Relaxed surfaces of GaAlAs2 (R3m)

Miller indices refer to the conventional cell with roughly a = 4.0 Å, c = 19.6 Å. A slab's termination, or an adsorbate's site, needn't be the most stable one. Unless it was free, the lattice is the bulk crystal's, which may come from another functional.

A (11-20) slab with O added as an adsorbate (4 Al, 8 As, 4 Ga and 1 O atoms), relaxed in RPBE with the first 8 atoms held:
17
Lattice="7.0847 0 0 -2.3653 6.6842 0 0 0 20.0804" pbc="T T F"
As 2.375 0.834 5.478
As 4.733 4.156 5.464
Al 2.601 3.173 6.247
Ga -2.148 6.52 6.197
Al 3.396 0.103 7.638
Ga 5.775 3.422 7.639
As 5.771 0.905 7.821
As 1.068 4.275 7.826
As 2.237 0.919 9.813
Al 2.335 3.461 9.839
As 4.675 4.253 9.773
Ga 6.917 0.116 9.985
O 1.611 4.544 11.093
Al 1.272 6.349 11.473
Ga 5.822 3.126 11.686
As 5.805 0.696 12.179
As 0.642 4.339 12.836

A (11-20) slab with O added as an adsorbate (4 Al, 8 As, 4 Ga and 1 O atoms), relaxed in RPBE with the first 8 atoms held:
17
Lattice="7.0847 0 0 -2.3653 6.6842 0 0 0 20.0804" pbc="T T F"
As 2.375 0.834 5.478
As 4.733 4.156 5.464
Al 2.601 3.173 6.247
Ga -2.148 6.52 6.197
Al 3.396 0.103 7.638
Ga 5.775 3.422 7.639
As 5.771 0.905 7.821
As 1.068 4.275 7.826
As 2.215 0.941 9.71
As 4.641 4.276 9.77
Al 2.269 3.456 9.925
Ga 6.91 0.13 9.965
Ga -0.786 3.302 11.333
Al 1.114 6.503 11.469
As 1.348 4.195 12.117
As 6.206 1.021 12.281
O 4.387 0.907 12.46

A (11-20) slab with O added as an adsorbate (4 Al, 8 As, 4 Ga and 1 O atoms), relaxed in RPBE with the first 8 atoms held:
17
Lattice="7.0847 0 0 -2.3653 6.6842 0 0 0 20.0804" pbc="T T F"
As 2.375 0.834 5.478
As 4.733 4.156 5.464
Al 2.601 3.173 6.247
Ga -2.148 6.52 6.197
Al 3.396 0.103 7.638
Ga 5.775 3.422 7.639
As 5.771 0.905 7.821
As 1.068 4.275 7.826
As 4.542 4.298 9.696
As 2.261 0.855 9.774
Al 2.214 3.366 9.932
Ga 6.897 0.132 9.968
Al 1.392 6.274 11.294
Ga -1.067 3.507 11.465
As 1.199 3.99 12.135
As 5.848 0.491 12.275
O 5.18 2.197 12.451

A (11-20) slab (4 Al, 8 As and 4 Ga atoms), relaxed in RPBE with the first 8 atoms held:
16
Lattice="7.0847 0 0 -2.3653 6.6842 0 0 0 20.0804" pbc="T T F"
As 2.375 0.834 5.478
As 4.733 4.156 5.464
Al 2.601 3.173 6.247
Ga -2.148 6.52 6.197
Al 3.396 0.103 7.638
Ga 5.775 3.422 7.639
As 5.771 0.905 7.821
As 1.068 4.275 7.826
As 2.25 0.933 9.751
As 4.589 4.249 9.758
Ga 6.957 0.081 9.942
Al 2.215 3.446 9.941
Al 1.416 6.515 11.332
Ga -0.965 3.178 11.381
As 5.911 0.816 12.116
As 1.192 4.177 12.103
